Relaxed structures from a DFT study of B at the Σ11 (113)[1-10] symmetric tilt grain boundary in fcc Cu

They can include metastable forms and reference structures, such as a clean host or a free molecule. Learned potentials proposed many of the starting structures, and made any amorphous part.

A periodic cell (BCu108), relaxed in r2SCAN:
109
Lattice="10.727 0 0 0 10.727 0 0 0 10.727" pbc="T T T"
B 1.78 1.783 1.78
Cu 3.72 1.778 1.781
Cu 7.144 1.782 1.78
Cu 10.567 1.786 1.779
Cu 5.387 3.593 1.78
Cu 8.898 3.596 1.78
Cu 1.781 3.723 1.779
Cu 3.593 5.392 1.779
Cu 7.142 5.372 1.78
Cu 10.696 5.39 1.781
Cu 1.78 7.146 1.78
Cu 5.368 7.147 1.78
Cu 8.919 7.145 1.78
Cu 3.591 8.902 1.78
Cu 7.145 8.92 1.78
Cu 10.694 8.9 1.781
Cu 1.779 10.569 1.781
Cu 5.389 10.696 1.78
Cu 8.9 10.698 1.78
Cu 5.388 1.782 3.593
Cu 8.9 1.782 3.593
Cu 3.579 3.582 3.579
Cu 7.143 3.582 3.581
Cu 10.708 3.579 3.58
Cu 1.78 5.39 3.593
Cu 5.362 5.364 3.574
Cu 8.926 5.363 3.575
Cu 3.58 7.146 3.58
Cu 7.144 7.146 3.575
Cu 10.707 7.146 3.581
Cu 1.78 8.902 3.592
Cu 5.362 8.928 3.574
Cu 8.926 8.928 3.576
Cu 3.58 10.709 3.58
Cu 7.145 10.709 3.581
Cu 10.708 10.712 3.58
Cu 1.781 1.779 3.719
Cu 3.592 1.782 5.388
Cu 7.144 1.782 5.369
Cu 10.696 1.782 5.389
Cu 1.781 3.592 5.388
Cu 5.361 3.577 5.362
Cu 8.926 3.577 5.363
Cu 3.574 5.364 5.362
Cu 7.143 5.364 5.361
Cu 10.712 5.363 5.362
Cu 1.78 7.146 5.369
Cu 5.361 7.146 5.361
Cu 8.926 7.146 5.361
Cu 3.575 8.928 5.362
Cu 7.144 8.928 5.361
Cu 10.712 8.928 5.362
Cu 1.78 10.697 5.389
Cu 5.362 10.714 5.362
Cu 8.926 10.714 5.363
Cu 1.78 1.782 7.144
Cu 5.368 1.782 7.144
Cu 8.918 1.783 7.143
Cu 3.58 3.582 7.143
Cu 7.143 3.578 7.143
Cu 10.707 3.583 7.144
Cu 1.781 5.371 7.143
Cu 5.361 5.364 7.144
Cu 8.926 5.364 7.143
Cu 3.575 7.146 7.143
Cu 7.144 7.146 7.144
Cu 10.712 7.146 7.144
Cu 1.779 8.921 7.144
Cu 5.361 8.928 7.144
Cu 8.926 8.928 7.144
Cu 3.58 10.709 7.144
Cu 7.144 10.714 7.144
Cu 10.707 10.709 7.144
Cu 3.591 1.782 8.898
Cu 7.143 1.783 8.918
Cu 10.695 1.782 8.899
Cu 1.78 3.595 8.898
Cu 5.361 3.578 8.925
Cu 8.925 3.577 8.925
Cu 3.575 5.364 8.925
Cu 7.143 5.364 8.926
Cu 10.712 5.364 8.925
Cu 1.78 7.145 8.918
Cu 5.361 7.146 8.926
Cu 8.926 7.145 8.926
Cu 3.575 8.929 8.925
Cu 7.144 8.928 8.926
Cu 10.713 8.928 8.925
Cu 1.78 10.699 8.899
Cu 5.361 10.714 8.924
Cu 8.926 10.714 8.925
Cu 1.779 1.786 10.567
Cu 5.388 1.782 10.694
Cu 8.899 1.783 10.694
Cu 3.579 3.58 10.707
Cu 7.142 3.583 10.706
Cu 10.707 3.583 10.706
Cu 1.78 5.39 10.695
Cu 5.361 5.364 10.711
Cu 8.925 5.364 10.713
Cu 3.58 7.146 10.706
Cu 7.144 7.146 10.712
Cu 10.707 7.146 10.707
Cu 1.781 8.901 10.694
Cu 5.361 8.929 10.712
Cu 8.925 8.928 10.713
Cu 3.579 10.712 10.707
Cu 7.144 10.709 10.706
Cu 10.708 10.71 10.708

A periodic cell (BCu107), relaxed in r2SCAN:
108
Lattice="10.727 0 0 0 10.727 0 0 0 10.727" pbc="T T T"
Cu 0.005 0.005 0.002
Cu 3.549 0.004 0.001
B 7.137 0.005 0.004
Cu 5.398 1.747 0.001
Cu 8.883 1.746 0.002
Cu 1.777 1.796 0.003
Cu 3.579 3.567 0.002
Cu 7.142 3.597 0.002
Cu 10.702 3.566 0.002
Cu 1.777 5.368 0.002
Cu 5.35 5.368 0.003
Cu 8.932 5.368 0.001
Cu 7.14 7.139 0.002
Cu 3.579 7.17 0.002
Cu 10.703 7.169 0.002
Cu 1.778 8.941 0.001
Cu 5.398 8.99 0.002
Cu 8.883 8.989 0.002
Cu 5.398 0.005 1.745
Cu 8.884 0.004 1.746
Cu 7.141 1.746 1.743
Cu 7.141 8.99 1.744
Cu 1.778 0.004 1.793
Cu 3.577 1.785 1.784
Cu 10.706 1.786 1.784
Cu 1.776 3.577 1.786
Cu 5.361 3.569 1.782
Cu 8.922 3.569 1.783
Cu 3.569 5.368 1.786
Cu 7.141 5.368 1.793
Cu 10.713 5.369 1.786
Cu 1.778 7.159 1.786
Cu 5.36 7.167 1.783
Cu 8.922 7.168 1.782
Cu 3.578 8.95 1.784
Cu 10.706 8.95 1.783
Cu 3.58 0.005 3.565
Cu 7.141 0.004 3.594
Cu 10.703 0.004 3.564
Cu 1.778 1.79 3.575
Cu 5.36 1.785 3.565
Cu 8.922 1.785 3.567
Cu 3.568 3.579 3.575
Cu 7.141 3.565 3.563
Cu 10.714 3.578 3.575
Cu 1.777 5.368 3.575
Cu 5.357 5.368 3.574
Cu 8.925 5.369 3.574
Cu 3.568 7.158 3.575
Cu 7.141 7.17 3.563
Cu 10.714 7.159 3.575
Cu 1.778 8.946 3.575
Cu 5.359 8.95 3.566
Cu 8.921 8.95 3.566
Cu 1.777 0.005 5.365
Cu 5.351 0.005 5.365
Cu 8.931 0.004 5.366
Cu 3.568 1.79 5.365
Cu 7.142 1.794 5.365
Cu 10.713 1.79 5.366
Cu 1.778 3.579 5.365
Cu 5.356 3.577 5.365
Cu 8.925 3.577 5.365
Cu 3.568 5.368 5.365
Cu 7.141 5.368 5.365
Cu 10.714 5.368 5.366
Cu 1.777 7.157 5.365
Cu 5.356 7.159 5.366
Cu 8.926 7.16 5.365
Cu 3.569 8.946 5.365
Cu 7.14 8.942 5.365
Cu 10.713 8.946 5.366
Cu 7.141 0.005 7.137
Cu 3.579 0.005 7.167
Cu 10.702 0.005 7.166
Cu 1.776 1.79 7.156
Cu 5.36 1.786 7.165
Cu 8.922 1.786 7.164
Cu 3.568 3.577 7.156
Cu 7.141 3.566 7.168
Cu 10.714 3.579 7.156
Cu 1.777 5.368 7.156
Cu 5.357 5.367 7.157
Cu 8.925 5.368 7.157
Cu 3.568 7.158 7.156
Cu 7.141 7.171 7.167
Cu 10.714 7.158 7.156
Cu 1.777 8.946 7.156
Cu 5.359 8.951 7.164
Cu 8.921 8.951 7.165
Cu 1.776 0.005 8.938
Cu 3.576 1.786 8.948
Cu 10.704 1.786 8.947
Cu 1.777 3.577 8.944
Cu 5.36 3.568 8.949
Cu 8.922 3.569 8.948
Cu 3.569 5.368 8.945
Cu 7.14 5.368 8.938
Cu 10.712 5.368 8.945
Cu 1.778 7.159 8.944
Cu 5.359 7.167 8.948
Cu 8.921 7.167 8.949
Cu 3.576 8.951 8.947
Cu 10.705 8.951 8.947
Cu 5.397 0.005 8.985
Cu 8.884 0.005 8.985
Cu 7.141 1.747 8.987
Cu 7.141 8.991 8.987

A periodic cell (BCu176), relaxed in r2SCAN with the first 24 atoms held:
177
Lattice="5.0567 -8.3857 0 5.0567 8.3857 0 0 0 24.0057" pbc="T T T"
Cu 5.689 -6.271 0
Cu 1.896 -2.078 0
Cu 4.424 -2.078 0
Cu 6.953 -2.078 0
Cu 3.16 2.115 0
Cu 5.689 2.115 0
Cu 8.217 2.115 0
Cu 4.424 6.308 0
Cu 3.16 -3.997 1.195
Cu 5.689 -3.997 1.195
Cu 1.896 0.196 1.195
Cu 4.425 0.196 1.195
Cu 6.953 0.196 1.195
Cu 9.481 0.196 1.195
Cu 3.16 4.389 1.195
Cu 5.689 4.389 1.195
Cu 3.16 -3.997 22.811
Cu 5.689 -3.997 22.811
Cu 1.896 0.196 22.811
Cu 4.425 0.196 22.811
Cu 6.953 0.196 22.811
Cu 9.481 0.196 22.811
Cu 3.16 4.389 22.811
Cu 5.689 4.389 22.811
Cu 4.427 -5.914 2.201
Cu 3.162 -1.722 2.201
Cu 5.691 -1.721 2.199
Cu 8.221 -1.721 2.199
Cu 1.898 2.471 2.203
Cu 4.426 2.471 2.202
Cu 6.955 2.471 2.2
Cu 5.691 6.665 2.202
Cu 4.431 -3.623 3.324
Cu 6.957 -3.622 3.322
Cu 0.636 0.571 3.326
Cu 3.164 0.57 3.325
Cu 5.693 0.569 3.325
Cu 8.223 0.569 3.324
Cu 4.427 4.762 3.325
Cu 6.957 4.761 3.324
Cu 5.698 -5.533 4.371
Cu 1.904 -1.34 4.369
Cu 4.433 -1.341 4.368
Cu 6.961 -1.344 4.362
Cu 3.166 2.851 4.372
Cu 5.694 2.851 4.368
Cu 8.226 2.851 4.368
Cu 4.433 7.044 4.369
Cu 3.173 -3.241 5.462
Cu 5.702 -3.243 5.467
Cu 1.906 0.954 5.473
Cu 4.43 0.953 5.469
Cu 6.963 0.952 5.463
Cu 9.495 0.953 5.472
Cu 3.168 5.142 5.468
Cu 5.698 5.144 5.464
Cu 4.442 -5.149 6.526
Cu 6.967 -5.149 6.533
Cu 0.645 -0.955 6.524
Cu 3.174 -0.954 6.522
Cu 5.706 -0.958 6.512
Cu 8.227 -0.957 6.514
Cu 4.435 3.237 6.526
Cu 6.967 3.239 6.517
Cu 5.71 -7.045 7.641
Cu 1.912 -2.857 7.61
Cu 4.445 -2.861 7.613
Cu 6.969 -2.854 7.627
Cu 3.17 1.339 7.641
Cu 5.705 1.339 7.612
Cu 8.231 1.339 7.613
Cu 4.435 5.526 7.618
Cu 4.456 -0.578 8.649
Cu 3.176 -4.765 8.66
Cu 5.71 -4.77 8.683
Cu 1.914 -0.58 8.665
Cu 6.969 -0.568 8.658
Cu 9.485 -0.574 8.654
Cu 3.174 3.614 8.684
Cu 5.708 3.622 8.66
Cu 4.418 -6.659 9.782
Cu 3.182 -2.488 9.77
Cu 5.703 -2.466 9.79
Cu 8.24 -2.463 9.791
Cu 4.468 1.723 9.778
Cu 6.971 1.727 9.786
Cu 5.709 5.904 9.776
Cu 1.915 1.699 9.862
Cu 4.426 -4.377 10.801
Cu 6.972 -4.354 10.806
Cu 0.575 -0.237 10.78
Cu 3.251 -0.247 10.771
Cu 5.728 -0.198 10.802
Cu 8.211 -0.194 10.804
Cu 4.463 4.009 10.798
Cu 6.972 4.005 10.804
Cu 5.635 -6.211 12.006
Cu 1.92 -2.119 12.004
Cu 4.469 -2.143 12.004
Cu 6.978 -2.109 12.004
B 1.921 0.672 12.006
Cu 5.739 2.078 12.004
Cu 8.22 2.083 12.004
Cu 3.264 2.174 12
Cu 4.429 6.245 12.003
Cu 4.431 -4.376 13.207
Cu 6.979 -4.355 13.201
Cu 0.583 -0.243 13.234
Cu 3.264 -0.245 13.23
Cu 5.741 -0.199 13.202
Cu 8.222 -0.196 13.204
Cu 4.469 4.007 13.205
Cu 6.978 4.005 13.204
Cu 1.921 1.697 14.144
Cu 4.423 -6.66 14.229
Cu 3.185 -2.486 14.234
Cu 5.71 -2.466 14.217
Cu 8.247 -2.464 14.217
Cu 4.473 1.724 14.224
Cu 6.976 1.726 14.221
Cu 5.712 5.9 14.235
Cu 3.18 -4.765 15.348
Cu 5.715 -4.772 15.323
Cu 1.919 -0.58 15.342
Cu 6.977 -0.568 15.349
Cu 3.179 3.615 15.324
Cu 5.713 3.621 15.346
Cu 4.463 -0.576 15.354
Cu 9.49 -0.576 15.357
Cu 5.715 -7.046 16.366
Cu 1.916 -2.858 16.397
Cu 4.449 -2.861 16.39
Cu 6.973 -2.854 16.38
Cu 3.175 1.34 16.364
Cu 5.709 1.339 16.394
Cu 8.235 1.338 16.395
Cu 4.439 5.525 16.392
Cu 4.445 -5.15 17.481
Cu 6.97 -5.149 17.473
Cu 0.648 -0.956 17.484
Cu 3.179 -0.955 17.483
Cu 5.709 -0.957 17.493
Cu 8.23 -0.959 17.495
Cu 4.439 3.236 17.482
Cu 6.971 3.237 17.491
Cu 3.176 -3.241 18.542
Cu 5.705 -3.244 18.539
Cu 1.91 0.953 18.531
Cu 4.434 0.953 18.535
Cu 6.966 0.95 18.544
Cu 9.499 0.953 18.535
Cu 3.171 5.141 18.54
Cu 5.7 5.143 18.543
Cu 5.701 -5.535 19.635
Cu 1.906 -1.341 19.637
Cu 4.434 -1.341 19.639
Cu 6.962 -1.345 19.646
Cu 3.169 2.851 19.635
Cu 5.697 2.851 19.638
Cu 8.23 2.851 19.638
Cu 4.434 7.043 19.638
Cu 4.431 -3.623 20.683
Cu 6.958 -3.624 20.685
Cu 0.638 0.569 20.68
Cu 3.166 0.569 20.68
Cu 5.693 0.57 20.681
Cu 8.225 0.57 20.681
Cu 4.428 4.761 20.682
Cu 6.958 4.76 20.682
Cu 4.428 -5.914 21.805
Cu 3.162 -1.722 21.804
Cu 5.689 -1.721 21.809
Cu 8.22 -1.721 21.808
Cu 1.9 2.471 21.804
Cu 4.427 2.472 21.805
Cu 6.956 2.471 21.804
Cu 5.691 6.664 21.804

A periodic cell (BCu176), relaxed in r2SCAN with the first 24 atoms held:
177
Lattice="5.0567 -8.3857 0 5.0567 8.3857 0 0 0 24.0057" pbc="T T T"
Cu 5.689 -6.271 0
Cu 1.896 -2.078 0
Cu 4.424 -2.078 0
Cu 6.953 -2.078 0
Cu 3.16 2.115 0
Cu 5.689 2.115 0
Cu 8.217 2.115 0
Cu 4.424 6.308 0
Cu 3.16 -3.997 1.195
Cu 5.689 -3.997 1.195
Cu 1.896 0.196 1.195
Cu 4.425 0.196 1.195
Cu 6.953 0.196 1.195
Cu 9.481 0.196 1.195
Cu 3.16 4.389 1.195
Cu 5.689 4.389 1.195
Cu 3.16 -3.997 22.811
Cu 5.689 -3.997 22.811
Cu 1.896 0.196 22.811
Cu 4.425 0.196 22.811
Cu 6.953 0.196 22.811
Cu 9.481 0.196 22.811
Cu 3.16 4.389 22.811
Cu 5.689 4.389 22.811
Cu 4.429 -5.896 2.198
Cu 3.163 -1.705 2.192
Cu 5.691 -1.707 2.189
Cu 8.22 -1.71 2.182
Cu 1.9 2.49 2.201
Cu 4.425 2.49 2.202
Cu 6.952 2.49 2.198
Cu 5.691 6.679 2.191
Cu 4.432 -3.583 3.319
Cu 6.961 -3.586 3.324
Cu 0.641 0.609 3.313
Cu 3.165 0.61 3.317
Cu 5.688 0.61 3.312
Cu 8.222 0.609 3.303
Cu 4.426 4.8 3.324
Cu 6.956 4.803 3.32
Cu 1.902 -1.287 4.347
Cu 4.433 -1.287 4.344
Cu 6.965 -1.291 4.331
Cu 4.427 7.096 4.334
Cu 5.701 -5.473 4.364
Cu 3.168 2.913 4.374
Cu 5.692 2.915 4.364
Cu 8.225 2.916 4.353
Cu 6.965 1.033 5.418
Cu 9.489 1.031 5.421
Cu 3.171 -3.16 5.457
Cu 5.706 -3.165 5.462
Cu 1.911 1.032 5.453
Cu 4.429 1.032 5.453
Cu 3.171 5.229 5.479
Cu 5.691 5.224 5.467
Cu 4.436 -5.039 6.5
Cu 6.972 -5.048 6.529
Cu 0.621 -0.87 6.467
Cu 3.171 -0.872 6.481
Cu 5.723 -0.873 6.459
Cu 8.227 -0.86 6.475
Cu 4.43 3.337 6.53
Cu 6.965 3.35 6.5
Cu 5.734 1.454 7.544
Cu 8.23 1.457 7.55
Cu 5.672 -6.929 7.55
Cu 1.91 -2.733 7.625
Cu 4.44 -2.741 7.618
Cu 3.174 1.424 7.633
Cu 6.965 -2.72 7.653
Cu 4.437 5.669 7.655
Cu 3.173 -4.602 8.643
Cu 5.684 -4.601 8.647
Cu 1.806 -0.493 8.583
Cu 4.539 -0.505 8.57
Cu 6.995 -0.45 8.621
Cu 9.461 -0.445 8.626
Cu 5.719 3.788 8.646
Cu 3.172 3.786 8.67
Cu 4.411 -6.543 9.693
B 3.186 0.437 9.704
Cu 7.008 1.841 9.69
Cu 1.811 1.902 9.707
Cu 4.554 1.903 9.7
Cu 3.175 -2.254 9.89
Cu 5.722 -2.299 9.896
Cu 8.233 -2.272 9.904
Cu 5.688 6.089 9.897
Cu 4.425 -4.365 10.791
Cu 6.951 -4.336 10.805
Cu 4.432 4.047 10.801
Cu 6.962 4.019 10.789
Cu 7.018 -0.161 11.03
Cu 9.486 -0.158 11.034
Cu 1.837 -0.184 11.063
Cu 4.55 -0.185 11.052
Cu 3.19 1.946 11.895
Cu 8.245 1.962 11.943
Cu 5.692 -6.412 11.956
Cu 5.742 1.972 11.95
Cu 1.919 -2.335 12.136
Cu 4.458 -2.333 12.133
Cu 6.981 -2.305 12.135
Cu 4.454 6.081 12.134
Cu 4.46 -4.555 13.204
Cu 6.996 -4.559 13.195
Cu 3.189 -0.358 13.163
Cu 0.644 -0.343 13.19
Cu 5.731 -0.342 13.185
Cu 8.245 -0.335 13.185
Cu 4.46 3.828 13.194
Cu 6.995 3.829 13.203
Cu 4.448 -6.802 14.193
Cu 1.928 1.575 14.167
Cu 4.446 1.576 14.166
Cu 6.979 1.583 14.191
Cu 3.189 -2.624 14.269
Cu 5.72 -2.626 14.266
Cu 8.247 -2.62 14.265
Cu 5.716 5.76 14.269
Cu 3.188 -4.893 15.341
Cu 5.719 -4.898 15.333
Cu 1.921 -0.691 15.317
Cu 4.449 -0.69 15.316
Cu 6.979 -0.689 15.328
Cu 9.502 -0.691 15.33
Cu 3.188 3.487 15.332
Cu 5.713 3.489 15.334
Cu 5.713 -7.155 16.363
Cu 1.917 -2.966 16.407
Cu 4.447 -2.966 16.406
Cu 6.976 -2.968 16.404
Cu 3.181 1.228 16.362
Cu 5.705 1.231 16.363
Cu 8.237 1.231 16.372
Cu 4.445 5.418 16.405
Cu 4.444 -5.241 17.483
Cu 0.649 -1.041 17.473
Cu 3.177 -1.042 17.472
Cu 5.705 -1.04 17.472
Cu 8.233 -1.043 17.48
Cu 1.915 3.144 17.481
Cu 4.442 3.145 17.481
Cu 6.97 3.146 17.482
Cu 3.173 -3.315 18.548
Cu 5.702 -3.315 18.547
Cu 1.91 0.88 18.529
Cu 4.438 0.881 18.529
Cu 6.965 0.881 18.529
Cu 9.496 0.881 18.529
Cu 3.173 5.072 18.548
Cu 5.701 5.072 18.547
Cu 5.699 -5.59 19.637
Cu 1.906 -1.392 19.631
Cu 4.435 -1.392 19.631
Cu 6.96 -1.392 19.634
Cu 3.171 2.797 19.637
Cu 5.699 2.797 19.637
Cu 8.227 2.796 19.637
Cu 4.435 6.994 19.633
Cu 4.43 -3.66 20.685
Cu 6.959 -3.661 20.685
Cu 0.639 0.533 20.68
Cu 3.167 0.533 20.679
Cu 5.695 0.534 20.68
Cu 8.224 0.534 20.677
Cu 4.43 4.726 20.685
Cu 6.959 4.726 20.684
Cu 4.428 -5.93 21.807
Cu 3.162 -1.736 21.803
Cu 5.69 -1.736 21.805
Cu 8.219 -1.736 21.804
Cu 1.899 2.455 21.806
Cu 4.428 2.455 21.807
Cu 6.956 2.456 21.806
Cu 5.692 6.65 21.804

A periodic cell (Cu176), relaxed in r2SCAN with the first 24 atoms held:
176
Lattice="5.0567 -8.3857 0 5.0567 8.3857 0 0 0 24.0057" pbc="T T T"
Cu 5.689 -6.271 0
Cu 1.896 -2.078 0
Cu 4.424 -2.078 0
Cu 6.953 -2.078 0
Cu 3.16 2.115 0
Cu 5.689 2.115 0
Cu 8.217 2.115 0
Cu 4.424 6.308 0
Cu 3.16 -3.997 1.195
Cu 5.689 -3.997 1.195
Cu 1.896 0.196 1.195
Cu 4.425 0.196 1.195
Cu 6.953 0.196 1.195
Cu 9.481 0.196 1.195
Cu 3.16 4.389 1.195
Cu 5.689 4.389 1.195
Cu 3.16 -3.997 22.811
Cu 5.689 -3.997 22.811
Cu 1.896 0.196 22.811
Cu 4.425 0.196 22.811
Cu 6.953 0.196 22.811
Cu 9.481 0.196 22.811
Cu 3.16 4.389 22.811
Cu 5.689 4.389 22.811
Cu 4.426 -5.897 2.201
Cu 3.162 -1.708 2.195
Cu 5.691 -1.709 2.195
Cu 8.219 -1.709 2.195
Cu 1.898 2.489 2.201
Cu 4.426 2.489 2.201
Cu 6.954 2.489 2.201
Cu 5.69 6.677 2.195
Cu 4.428 -3.586 3.328
Cu 6.957 -3.586 3.328
Cu 0.636 0.605 3.313
Cu 3.164 0.605 3.313
Cu 5.693 0.605 3.313
Cu 8.221 0.605 3.313
Cu 4.428 4.8 3.328
Cu 6.957 4.8 3.328
Cu 5.695 -5.478 4.366
Cu 1.903 -1.293 4.353
Cu 4.431 -1.293 4.353
Cu 6.96 -1.293 4.353
Cu 3.167 2.908 4.366
Cu 5.696 2.908 4.366
Cu 8.224 2.908 4.366
Cu 4.431 7.093 4.353
Cu 1.906 1.021 5.439
Cu 4.435 1.021 5.439
Cu 6.963 1.021 5.439
Cu 9.492 1.021 5.439
Cu 3.169 -3.165 5.479
Cu 5.698 -3.165 5.479
Cu 3.17 5.221 5.479
Cu 5.698 5.221 5.479
Cu 4.438 -5.052 6.515
Cu 6.966 -5.052 6.516
Cu 0.645 -0.875 6.496
Cu 3.173 -0.875 6.495
Cu 5.702 -0.875 6.495
Cu 8.23 -0.875 6.496
Cu 4.438 3.334 6.516
Cu 6.966 3.334 6.515
Cu 5.705 -6.95 7.567
Cu 3.177 1.436 7.567
Cu 5.706 1.436 7.567
Cu 8.234 1.435 7.567
Cu 1.912 -2.738 7.656
Cu 4.44 -2.738 7.656
Cu 6.968 -2.738 7.657
Cu 4.44 5.648 7.657
Cu 1.913 -0.462 8.626
Cu 4.443 -0.461 8.626
Cu 6.971 -0.461 8.626
Cu 9.498 -0.461 8.626
Cu 3.177 -4.633 8.65
Cu 5.705 -4.633 8.651
Cu 3.177 3.753 8.651
Cu 5.706 3.753 8.651
Cu 4.448 -6.561 9.689
Cu 1.918 1.825 9.69
Cu 4.449 1.825 9.69
Cu 6.977 1.824 9.689
Cu 3.182 -2.293 9.891
Cu 5.711 -2.292 9.892
Cu 8.239 -2.291 9.892
Cu 5.71 6.094 9.892
Cu 4.438 -4.378 10.785
Cu 6.966 -4.377 10.785
Cu 4.438 4.009 10.785
Cu 6.966 4.008 10.785
Cu 1.932 -0.179 11.021
Cu 4.462 -0.18 11.02
Cu 6.991 -0.179 11.02
Cu 9.518 -0.179 11.021
Cu 5.722 -6.438 11.92
Cu 3.194 1.947 11.919
Cu 5.723 1.947 11.919
Cu 8.251 1.946 11.919
Cu 1.925 -2.331 12.116
Cu 4.454 -2.331 12.116
Cu 6.982 -2.33 12.116
Cu 4.454 6.055 12.116
Cu 4.465 -4.567 13.187
Cu 6.994 -4.567 13.187
Cu 0.662 -0.351 13.157
Cu 3.191 -0.352 13.157
Cu 5.72 -0.351 13.157
Cu 8.248 -0.351 13.157
Cu 4.465 3.819 13.186
Cu 6.994 3.818 13.187
Cu 4.453 -6.815 14.166
Cu 1.925 1.57 14.166
Cu 4.453 1.57 14.166
Cu 6.981 1.57 14.166
Cu 3.191 -2.631 14.25
Cu 5.719 -2.631 14.251
Cu 8.247 -2.631 14.251
Cu 5.719 5.755 14.251
Cu 3.189 -4.904 15.324
Cu 5.717 -4.904 15.323
Cu 1.922 -0.697 15.305
Cu 4.45 -0.697 15.305
Cu 6.979 -0.697 15.305
Cu 9.507 -0.697 15.305
Cu 3.189 3.482 15.324
Cu 5.717 3.482 15.323
Cu 5.71 -7.163 16.354
Cu 1.919 -2.972 16.393
Cu 4.447 -2.972 16.393
Cu 6.976 -2.973 16.393
Cu 3.181 1.223 16.354
Cu 5.71 1.223 16.354
Cu 8.238 1.223 16.354
Cu 4.447 5.413 16.393
Cu 4.443 -5.246 17.473
Cu 0.65 -1.046 17.462
Cu 3.178 -1.046 17.462
Cu 5.707 -1.046 17.462
Cu 8.235 -1.046 17.462
Cu 1.915 3.14 17.473
Cu 4.443 3.14 17.473
Cu 6.972 3.14 17.473
Cu 3.175 -3.318 18.538
Cu 5.703 -3.318 18.538
Cu 1.91 0.876 18.522
Cu 4.438 0.876 18.522
Cu 6.967 0.876 18.522
Cu 9.495 0.876 18.522
Cu 3.175 5.068 18.538
Cu 5.703 5.067 18.538
Cu 5.7 -5.592 19.631
Cu 1.907 -1.395 19.625
Cu 4.435 -1.395 19.625
Cu 6.964 -1.395 19.625
Cu 3.171 2.794 19.631
Cu 5.699 2.794 19.631
Cu 8.228 2.794 19.631
Cu 4.435 6.99 19.625
Cu 4.431 -3.662 20.68
Cu 6.959 -3.662 20.68
Cu 0.638 0.531 20.675
Cu 3.167 0.531 20.675
Cu 5.695 0.531 20.675
Cu 8.223 0.531 20.675
Cu 4.431 4.724 20.68
Cu 6.959 4.724 20.68
Cu 4.427 -5.931 21.803
Cu 3.163 -1.737 21.8
Cu 5.691 -1.737 21.8
Cu 8.22 -1.737 21.8
Cu 1.899 2.454 21.803
Cu 4.427 2.454 21.803
Cu 6.956 2.454 21.803
Cu 5.692 6.649 21.8
